Relaxed structures from a DFT study of interstitial N at the 90° Shockley partial in Si (Fd-3m)

They can include metastable forms and reference structures, such as a clean host or a free molecule. Learned potentials proposed many of the starting structures, and made any amorphous part.

The defect in the dipole's cell (NSi576, net moment 1 μB), relaxed in r2SCAN:
577
Lattice="18.8602 -18.9094 0.0129 21.0645 18.9094 -0.0214 0 0 15.3992" pbc="T T T"
Si 19.647 -16.15 0.024
Si 21.834 -15.347 0.024
Si 15.075 -12.996 0.025
Si 21.742 -12.989 0.017
Si 17.296 -12.202 0.024
Si 23.926 -12.158 0.014
Si 10.55 -9.868 0.028
Si 17.262 -9.837 0.019
Si 23.902 -9.816 0.009
Si 12.785 -9.054 0.006
Si 19.487 -9.053 0.015
Si 19.515 -6.693 0.015
Si 8.261 -5.888 0.016
Si 15.068 -5.896 0.01
Si 21.741 -5.904 0.011
Si 28.343 -5.91 0.014
Si 28.396 -3.562 0.023
Si 8.186 -3.514 0.003
Si 15.165 -3.53 0.009
Si 21.842 -3.546 0.013
Si 3.685 -2.761 0.023
Si 17.438 -2.756 0.008
Si 24.074 -2.76 0.005
Si 17.733 -0.406 0.016
Si 1.091 0.396 0.03
Si 19.972 0.398 0.001
Si 20.256 2.747 0.012
Si 27 2.712 0.003
Si 34.02 2.708 0.032
Si 7.343 2.793 0.004
Si 13.743 2.897 0.017
Si 22.506 3.542 0.016
Si 36.231 3.549 0.016
Si 15.952 3.609 0.007
Si 29.356 5.836 0.045
Si 16.014 5.944 0.004
Si 22.617 5.9 0.011
Si 31.61 6.641 0.014
Si 18.226 6.712 0.003
Si 24.863 6.675 0.018
Si 24.894 9.041 0.01
Si 18.248 9.059 0
Si 20.457 9.848 -0.001
Si 27.132 9.818 0.021
Si 13.836 9.87 -0.005
Si 13.803 12.218 0.001
Si 20.424 12.204 -0.007
Si 27.106 12.196 0.006
Si 22.634 12.992 -0.003
Si 22.541 15.352 -0.008
Si 18.104 16.136 -0.019
Si 30.6 -2.771 0.095
Si 3.356 -0.4 0.083
Si 7.632 0.429 0.075
Si 29.315 3.447 0.092
Si 13.347 0.615 0.266
Si 31.201 -0.581 0.818
Si 11.134 0.619 1.258
Si 33.407 -0.606 1.72
Si 11.718 -3.425 1.81
Si 10.579 2.871 1.761
Si 18.427 -12.988 1.945
Si 25.026 -12.958 1.924
Si 13.899 -12.257 1.948
Si 20.634 -12.197 1.941
Si 13.893 -9.864 1.938
Si 20.599 -9.841 1.937
Si 27.188 -9.816 1.904
Si 16.132 -9.064 1.945
Si 29.404 -9.088 1.917
Si 22.806 -9.042 1.936
Si 29.4 -6.768 1.92
Si 16.163 -6.687 1.947
Si 22.832 -6.692 1.933
Si 9.435 -6.639 1.938
Si 18.409 -5.908 1.942
Si 25.047 -5.909 1.924
Si 11.686 -5.825 1.876
Si 25.133 -3.559 1.928
Si 18.51 -3.545 1.946
Si 33.759 -2.908 1.927
Si 20.76 -2.754 1.937
Si 14.054 -2.7 1.912
Si 21.012 -0.399 1.937
Si 27.592 -0.431 1.924
Si 23.268 0.396 1.907
Si 37.731 0.405 1.916
Si 23.607 2.743 1.938
Si 4.079 2.76 1.938
Si 16.964 2.757 1.938
Si 32.734 3.382 1.948
Si 19.191 3.547 1.939
Si 25.901 3.503 1.949
Si 6.229 3.609 1.908
Si 12.712 3.735 1.921
Si 32.722 5.798 1.936
Si 19.297 5.902 1.93
Si 25.983 5.876 1.943
Si 12.734 6.044 1.925
Si 21.522 6.696 1.935
Si 8.343 6.771 1.861
Si 14.946 6.754 1.92
Si 14.947 9.086 1.914
Si 21.557 9.056 1.928
Si 23.783 9.842 1.933
Si 17.152 9.85 1.921
Si 17.117 12.192 1.913
Si 23.758 12.207 1.926
Si 19.31 12.988 1.916
Si 25.984 12.999 1.933
Si 19.216 15.338 1.905
Si 21.402 16.141 1.914
Si 21.096 18.501 1.927
Si 16.333 -16.146 1.95
Si 18.532 -15.344 1.95
Si 9.432 -9.044 1.954
Si 31.591 -5.994 1.988
Si 31.568 -3.669 2.024
Si 4.839 -3.541 1.952
Si 27.349 -2.788 1.952
Si 7.06 -2.709 1.961
Si 14.526 -0.371 2.013
Si 4.484 0.413 2.004
Si 16.744 0.403 1.965
Si 28.246 6.634 1.983
Si 28.266 9.03 1.952
Si 6.796 -0.341 2.11
Si 30.378 2.656 2.065
Si 29.78 0.36 2.371
Si 11.232 -0.341 3.466
Si 34.32 0.346 3.699
Si 9.469 3.685 3.696
Si 26.089 -9.069 3.837
Si 26.091 -6.742 3.846
Si 12.79 -6.634 3.831
Si 28.306 -6.04 3.843
Si 10.658 -2.649 3.759
Si 24.284 -0.406 3.844
Si 36.61 -0.417 3.794
Si 26.506 0.367 3.816
Si 33.998 2.705 3.843
Si 13.683 2.787 3.828
Si 36.219 3.535 3.845
Si 15.989 5.914 3.847
Si 9.451 6.009 3.763
Si 11.642 6.776 3.847
Si 18.237 9.039 3.844
Si 11.639 9.095 3.848
Si 20.415 12.192 3.843
Si 22.623 12.982 3.848
Si 22.525 15.339 3.839
Si 18.122 16.141 3.832
Si 19.652 -16.147 3.875
Si 21.837 -15.343 3.875
Si 15.07 -13.01 3.867
Si 21.737 -12.992 3.866
Si 17.292 -12.213 3.868
Si 23.928 -12.194 3.859
Si 10.548 -9.875 3.874
Si 23.89 -9.851 3.856
Si 17.263 -9.849 3.865
Si 19.488 -9.06 3.862
Si 12.776 -9.034 3.855
Si 19.518 -6.701 3.86
Si 15.051 -5.871 3.869
Si 21.742 -5.905 3.857
Si 8.323 -5.808 3.873
Si 28.326 -3.734 3.852
Si 21.842 -3.55 3.856
Si 34.834 -3.623 3.869
Si 15.122 -3.493 3.874
Si 8.311 -3.392 3.86
Si 3.661 -2.771 3.866
Si 24.069 -2.76 3.851
Si 17.413 -2.742 3.872
Si 3.342 -0.409 3.874
Si 17.707 -0.391 3.933
Si 1.112 0.403 3.851
Si 13.428 0.429 3.904
Si 19.973 0.399 3.892
Si 20.265 2.75 3.865
Si 26.982 2.697 3.9
Si 7.296 2.892 3.859
Si 22.517 3.543 3.863
Si 15.899 3.561 3.855
Si 29.355 5.823 3.937
Si 22.626 5.906 3.859
Si 31.609 6.63 3.87
Si 18.207 6.69 3.852
Si 24.873 6.686 3.864
Si 24.91 9.06 3.858
Si 13.858 9.814 3.855
Si 20.446 9.837 3.851
Si 27.153 9.849 3.874
Si 13.847 12.134 3.868
Si 27.149 12.244 3.858
Si 16.027 12.947 3.853
Si 30.462 -2.87 3.968
Si 29.319 3.43 4.01
Si 7.704 0.602 4.127
Si 29.886 -0.634 4.535
Si 9.908 0.608 5.128
Si 27.686 -0.621 5.559
Si 10.445 2.853 5.63
Si 11.707 -3.437 5.744
Si 33.448 -0.438 5.696
Si 37.72 0.396 5.716
Si 8.357 6.748 5.713
Si 16.306 -16.156 5.795
Si 18.513 -15.357 5.799
Si 18.416 -12.999 5.796
Si 25.024 -12.945 5.798
Si 13.943 -12.21 5.793
Si 20.624 -12.209 5.793
Si 20.587 -9.853 5.79
Si 13.915 -9.834 5.779
Si 27.194 -9.83 5.756
Si 9.43 -9.057 5.803
Si 22.794 -9.061 5.781
Si 29.399 -9.067 5.785
Si 16.15 -9.05 5.788
Si 9.433 -6.653 5.795
Si 16.178 -6.683 5.783
Si 22.813 -6.716 5.783
Si 29.397 -6.747 5.787
Si 31.608 -6.024 5.8
Si 18.422 -5.906 5.784
Si 25.023 -5.947 5.772
Si 11.679 -5.836 5.77
Si 31.593 -3.709 5.809
Si 4.821 -3.555 5.785
Si 25.082 -3.612 5.778
Si 18.524 -3.547 5.783
Si 27.292 -2.906 5.762
Si 20.773 -2.752 5.782
Si 33.713 -2.804 5.762
Si 7.029 -2.711 5.776
Si 14.013 -2.695 5.823
Si 21.055 -0.402 5.801
Si 4.321 0.405 5.828
Si 23.295 0.401 5.791
Si 23.598 2.75 5.796
Si 4.082 2.77 5.787
Si 16.948 2.756 5.787
Si 19.184 3.542 5.785
Si 25.875 3.522 5.805
Si 32.865 3.503 5.803
Si 6.237 3.629 5.803
Si 12.657 3.589 5.755
Si 12.702 5.934 5.76
Si 19.292 5.901 5.78
Si 25.974 5.887 5.797
Si 32.787 5.875 5.789
Si 28.237 6.635 5.846
Si 14.916 6.695 5.776
Si 21.52 6.689 5.783
Si 14.939 9.032 5.779
Si 21.554 9.049 5.777
Si 28.262 9.028 5.809
Si 17.147 9.813 5.772
Si 23.78 9.833 5.782
Si 17.127 12.152 5.764
Si 23.751 12.197 5.773
Si 19.311 12.984 5.767
Si 25.973 12.989 5.779
Si 19.23 15.341 5.758
Si 21.415 16.144 5.766
Si 21.119 18.508 5.751
Si 6.529 -0.376 5.888
Si 16.577 0.413 5.854
Si 30.64 2.674 5.907
Si 14.257 -0.332 5.952
Si 31.264 0.373 6.096
Si 9.815 -0.373 7.313
Si 10.407 -2.683 7.601
Si 26.765 0.324 7.573
Si 34.524 0.364 7.601
Si 9.465 3.678 7.589
Si 9.442 6.001 7.641
Si 19.645 -16.151 7.725
Si 21.832 -15.349 7.724
Si 15.074 -13.001 7.723
Si 21.74 -12.992 7.718
Si 17.294 -12.205 7.723
Si 23.924 -12.162 7.714
Si 10.548 -9.88 7.728
Si 17.262 -9.84 7.718
Si 23.898 -9.821 7.709
Si 12.783 -9.061 7.706
Si 19.487 -9.054 7.715
Si 26.106 -9.04 7.682
Si 12.812 -6.673 7.682
Si 19.516 -6.693 7.714
Si 26.125 -6.702 7.695
Si 8.26 -5.888 7.717
Si 15.067 -5.899 7.71
Si 21.743 -5.904 7.709
Si 28.339 -5.938 7.708
Si 28.387 -3.597 7.712
Si 34.827 -3.636 7.661
Si 8.185 -3.513 7.704
Si 15.164 -3.532 7.708
Si 21.841 -3.545 7.709
Si 3.684 -2.76 7.725
Si 17.437 -2.755 7.709
Si 24.074 -2.757 7.697
Si 17.733 -0.404 7.718
Si 24.443 -0.416 7.657
Si 36.734 -0.414 7.665
Si 1.09 0.395 7.74
Si 19.973 0.398 7.706
Si 20.257 2.748 7.713
Si 27.027 2.678 7.69
Si 34.021 2.696 7.728
Si 7.341 2.791 7.705
Si 13.741 2.898 7.718
Si 22.509 3.541 7.719
Si 36.229 3.544 7.714
Si 15.949 3.611 7.71
Si 16.012 5.947 7.708
Si 22.617 5.9 7.713
Si 31.609 6.624 7.716
Si 11.645 6.746 7.681
Si 18.224 6.713 7.706
Si 24.863 6.673 7.721
Si 24.893 9.04 7.713
Si 11.642 9.069 7.686
Si 18.247 9.058 7.704
Si 13.853 9.816 7.704
Si 20.456 9.849 7.702
Si 27.13 9.819 7.728
Si 13.836 12.143 7.717
Si 20.424 12.204 7.696
Si 27.105 12.196 7.71
Si 16.026 12.938 7.676
Si 22.633 12.993 7.7
Si 22.541 15.352 7.696
Si 18.12 16.132 7.676
Si 30.618 -2.902 7.751
Si 3.354 -0.4 7.789
Si 7.631 0.428 7.775
Si 29.357 3.343 7.814
Si 29.375 5.769 7.76
Si 13.344 0.616 7.967
Si 31.179 -0.666 8.204
Si 11.132 0.619 8.959
Si 33.333 -0.616 9.346
Si 11.718 -3.427 9.51
Si 10.577 2.871 9.463
Si 18.425 -12.991 9.645
Si 25.026 -12.958 9.625
Si 13.894 -12.269 9.647
Si 20.632 -12.2 9.641
Si 13.89 -9.873 9.638
Si 20.597 -9.844 9.637
Si 27.186 -9.817 9.605
Si 16.13 -9.068 9.645
Si 29.401 -9.087 9.623
Si 22.804 -9.045 9.635
Si 29.394 -6.766 9.626
Si 16.163 -6.69 9.646
Si 22.829 -6.697 9.632
Si 9.435 -6.643 9.637
Si 18.41 -5.909 9.64
Si 25.042 -5.917 9.62
Si 11.686 -5.827 9.575
Si 25.117 -3.571 9.62
Si 18.513 -3.544 9.644
Si 33.773 -2.899 9.599
Si 20.764 -2.753 9.634
Si 27.327 -2.806 9.631
Si 14.054 -2.701 9.612
Si 27.612 -0.466 9.601
Si 21.041 -0.401 9.624
Si 23.315 0.385 9.582
Si 37.706 0.399 9.623
Si 23.621 2.735 9.632
Si 4.079 2.76 9.639
Si 16.963 2.759 9.639
Si 19.19 3.547 9.639
Si 25.918 3.482 9.636
Si 6.229 3.609 9.608
Si 12.71 3.735 9.623
Si 32.718 5.775 9.634
Si 19.295 5.902 9.632
Si 25.991 5.858 9.635
Si 12.733 6.043 9.63
Si 14.947 6.748 9.634
Si 21.52 6.696 9.635
Si 8.342 6.77 9.562
Si 28.271 9.012 9.649
Si 14.95 9.077 9.639
Si 21.555 9.056 9.63
Si 23.781 9.843 9.633
Si 17.152 9.852 9.627
Si 17.117 12.195 9.621
Si 23.757 12.208 9.628
Si 19.31 12.989 9.62
Si 25.981 13.003 9.633
Si 19.214 15.339 9.61
Si 21.4 16.142 9.617
Si 21.081 18.501 9.633
Si 16.328 -16.149 9.65
Si 18.528 -15.347 9.651
Si 9.432 -9.049 9.652
Si 31.6 -6.046 9.676
Si 31.618 -3.736 9.663
Si 4.837 -3.539 9.654
Si 7.06 -2.708 9.662
Si 14.525 -0.372 9.712
Si 4.485 0.413 9.707
Si 16.741 0.404 9.665
Si 32.728 3.351 9.65
Si 28.258 6.607 9.678
Si 6.797 -0.34 9.812
Si 30.419 2.458 9.805
Si 29.879 0.047 9.947
Si 11.232 -0.342 11.166
N 30.29 -0.971 11.345
Si 34.229 0.334 11.384
Si 9.469 3.688 11.398
Si 26.098 -9.051 11.536
Si 26.105 -6.719 11.546
Si 12.791 -6.636 11.53
Si 28.319 -5.987 11.548
Si 28.349 -3.665 11.542
Si 30.484 -2.745 11.465
Si 10.659 -2.65 11.458
Si 24.306 -0.412 11.536
Si 36.553 -0.417 11.491
Si 26.536 0.367 11.501
Si 33.992 2.702 11.543
Si 13.683 2.786 11.529
Si 36.216 3.528 11.547
Si 9.451 6.013 11.464
Si 18.236 9.041 11.548
Si 20.414 12.194 11.546
Si 22.622 12.983 11.549
Si 22.522 15.34 11.542
Si 18.111 16.148 11.532
Si 19.652 -16.146 11.575
Si 21.837 -15.34 11.575
Si 15.066 -13.015 11.568
Si 21.739 -12.988 11.566
Si 17.29 -12.216 11.568
Si 23.932 -12.186 11.559
Si 10.549 -9.88 11.571
Si 17.262 -9.851 11.564
Si 23.897 -9.841 11.556
Si 19.487 -9.062 11.561
Si 12.776 -9.037 11.554
Si 19.518 -6.702 11.559
Si 15.052 -5.872 11.568
Si 21.743 -5.907 11.557
Si 8.323 -5.809 11.57
Si 21.845 -3.551 11.555
Si 34.818 -3.601 11.569
Si 15.124 -3.494 11.573
Si 8.312 -3.393 11.559
Si 3.658 -2.769 11.568
Si 24.073 -2.765 11.55
Si 17.416 -2.743 11.57
Si 3.339 -0.408 11.575
Si 17.715 -0.393 11.625
Si 1.107 0.404 11.55
Si 13.428 0.428 11.604
Si 19.986 0.396 11.579
Si 20.269 2.747 11.56
Si 26.993 2.691 11.6
Si 7.297 2.894 11.56
Si 22.521 3.538 11.554
Si 15.899 3.559 11.559
Si 29.371 5.782 11.624
Si 15.99 5.912 11.557
Si 22.628 5.902 11.554
Si 31.612 6.624 11.563
Si 18.207 6.691 11.554
Si 24.876 6.678 11.554
Si 11.642 6.782 11.55
Si 11.637 9.103 11.553
Si 24.912 9.054 11.552
Si 13.852 9.835 11.571
Si 20.445 9.838 11.553
Si 27.153 9.849 11.563
Si 13.833 12.162 11.593
Si 27.149 12.244 11.552
Si 16.016 12.965 11.553
Si 29.341 3.366 11.697
Si 7.707 0.604 11.827
Si 9.909 0.61 12.828
Si 29.774 -0.662 12.995
Si 10.446 2.855 13.329
Si 11.709 -3.437 13.443
Si 27.51 -0.576 13.391
Si 33.409 -0.421 13.435
Si 37.698 0.394 13.406
Si 8.36 6.76 13.413
Si 21.105 18.509 13.445
Si 16.304 -16.157 13.496
Si 18.512 -15.358 13.499
Si 18.415 -13 13.496
Si 25.027 -12.938 13.497
Si 13.949 -12.2 13.493
Si 20.623 -12.209 13.492
Si 20.586 -9.855 13.489
Si 13.919 -9.827 13.478
Si 27.199 -9.814 13.456
Si 9.431 -9.056 13.497
Si 22.793 -9.062 13.481
Si 16.153 -9.046 13.487
Si 29.402 -9.04 13.484
Si 9.434 -6.653 13.492
Si 16.18 -6.68 13.482
Si 22.81 -6.719 13.483
Si 29.399 -6.713 13.488
Si 25.019 -5.951 13.475
Si 18.423 -5.905 13.484
Si 31.574 -5.887 13.482
Si 11.68 -5.836 13.468
Si 4.822 -3.556 13.483
Si 25.079 -3.622 13.48
Si 18.528 -3.547 13.482
Si 31.524 -3.517 13.463
Si 27.282 -2.889 13.472
Si 20.777 -2.753 13.482
Si 33.703 -2.776 13.471
Si 7.03 -2.711 13.475
Si 14.015 -2.696 13.522
Si 21.056 -0.403 13.493
Si 4.324 0.408 13.524
Si 16.583 0.409 13.549
Si 23.294 0.4 13.479
Si 23.595 2.749 13.49
Si 4.084 2.774 13.487
Si 16.951 2.751 13.485
Si 19.187 3.54 13.481
Si 25.868 3.523 13.496
Si 32.875 3.529 13.503
Si 6.24 3.634 13.503
Si 12.658 3.589 13.455
Si 12.703 5.935 13.459
Si 19.294 5.899 13.478
Si 25.973 5.888 13.49
Si 32.795 5.895 13.487
Si 28.235 6.642 13.515
Si 14.913 6.706 13.481
Si 21.523 6.687 13.479
Si 14.933 9.047 13.488
Si 21.556 9.047 13.475
Si 28.262 9.033 13.492
Si 17.143 9.822 13.472
Si 23.782 9.83 13.478
Si 17.119 12.164 13.463
Si 23.753 12.196 13.471
Si 19.306 12.989 13.468
Si 25.975 12.988 13.475
Si 19.218 15.346 13.46
Si 21.406 16.146 13.467
Si 6.531 -0.375 13.586
Si 14.261 -0.333 13.649
Si 30.643 2.729 13.647
Si 31.326 0.5 14.137
Si 9.815 -0.373 15.012
Si 10.408 -2.682 15.3
Si 34.53 0.373 15.32
Si 9.466 3.681 15.288
Si 9.444 6.006 15.339
Si 26.109 -9.03 15.383
Si 12.813 -6.668 15.381
Si 26.131 -6.69 15.397
Si 34.804 -3.627 15.371
Si 24.371 -0.409 15.391
Si 36.738 -0.409 15.368
Si 26.644 0.367 15.355
Si 11.647 6.752 15.377
Si 11.642 9.077 15.378
Si 16.016 12.95 15.375
